Relaxed structures: Os(0001) on TaN-ended TaN(11−21) (ε-TaN structure)

The metal film is strained to fit the substrate, and the learned potential PET-MAD placed it. DFT then relaxed the substrate's upper half and the film's two nearest planes, with the rest of the film rigid.

The substrate's slab alone (30 N and 30 Ta atoms), relaxed in r2SCAN+rVV10:
60
Lattice="5.1009 5.886 0 -6.792 5.886 0 0 0 29.0549" pbc="T T F"
N -1.729 2.735 5.5
N -2.574 8.621 5.5
N 1.261 1.68 6.33
Ta -1.768 4.463 6.257
N 0.416 7.566 6.33
Ta -2.614 10.348 6.257
N -3.124 5.948 6.574
N 2.823 5.948 6.574
Ta -0.738 1.657 6.729
Ta -1.584 7.543 6.729
Ta -5.154 5.702 6.825
Ta 0.792 5.702 6.825
Ta 2.24 2.652 7.735
Ta 1.394 8.538 7.735
N -0.888 5.81 8.11
N -1.734 11.696 8.11
N -1.929 1.968 8.535
N -4.562 4.321 8.486
N 1.384 4.321 8.486
N -2.775 7.854 8.535
Ta -0.678 3.783 8.735
Ta -2.943 5.747 8.731
Ta 3.004 5.747 8.731
Ta -1.524 9.669 8.735
Ta 0.846 0.976 9.685
Ta 0 6.862 9.685
N -2.31 4.203 10.106
N 3.637 4.203 10.106
N -0.016 2.622 10.472
N -4.178 6.236 10.458
N 1.768 6.236 10.458
N -0.861 8.508 10.472
Ta -2.129 2.129 10.663
Ta -4.37 4.081 10.658
Ta 1.576 4.081 10.658
Ta -2.975 8.015 10.663
Ta -1.419 5.215 11.636
Ta -2.264 11.101 11.636
N -4.532 8.482 12.108
N 1.414 8.482 12.108
N 0.375 4.583 12.363
N -2.299 6.901 12.363
N 3.647 6.901 12.363
N -0.471 10.47 12.363
Ta 0.162 2.436 12.616
Ta -4.394 6.386 12.614
Ta 1.552 6.386 12.614
Ta -0.683 8.322 12.616
Ta -2.765 3.661 13.61
Ta -3.61 9.547 13.61
N -6.024 6.765 13.939
N -0.078 6.765 13.939
N -1.01 2.944 14.388
Ta 0.107 4.751 14.377
N -3.729 5.3 14.388
N 2.218 5.3 14.388
Ta -2.1 6.658 14.376
Ta 3.846 6.658 14.376
N -1.855 8.83 14.388
Ta -0.739 10.637 14.377

The strained film alone (48 Os atoms), relaxed in r2SCAN+rVV10:
48
Lattice="5.1009 5.886 0 -6.792 5.886 0 0 0 29.0549" pbc="T T F"
Os -0.924 2.312 16.528
Os 0.776 4.274 16.528
Os -1.772 4.765 16.528
Os -4.32 5.255 16.528
Os 2.477 6.236 16.528
Os -0.071 6.727 16.528
Os -2.62 7.217 16.528
Os -5.168 7.708 16.528
Os 1.629 8.689 16.528
Os -0.919 9.179 16.528
Os -3.467 9.67 16.528
Os -1.767 11.632 16.528
Os 0.21 1.33 18.69
Os 1.91 3.292 18.69
Os -0.638 3.782 18.69
Os -3.186 4.273 18.69
Os 3.61 5.254 18.69
Os 1.062 5.744 18.69
Os -1.486 6.235 18.69
Os -4.034 6.725 18.69
Os 2.763 7.706 18.69
Os 0.214 8.197 18.69
Os -2.334 8.687 18.69
Os -0.633 10.649 18.69
Os -0.924 2.311 20.902
Os 0.777 4.273 20.902
Os -1.771 4.764 20.902
Os -4.32 5.254 20.902
Os 2.477 6.235 20.902
Os -0.071 6.726 20.902
Os -2.619 7.217 20.902
Os -5.167 7.707 20.902
Os 1.629 8.688 20.902
Os -0.919 9.178 20.902
Os -3.467 9.669 20.902
Os -1.767 11.631 20.902
Os 0.208 1.33 23.058
Os 1.909 3.292 23.058
Os -0.639 3.783 23.058
Os -3.188 4.273 23.058
Os 3.609 5.254 23.058
Os 1.061 5.745 23.058
Os -1.487 6.235 23.058
Os -4.035 6.726 23.058
Os 2.761 7.707 23.058
Os 0.213 8.197 23.058
Os -2.335 8.688 23.058
Os -0.635 10.65 23.058
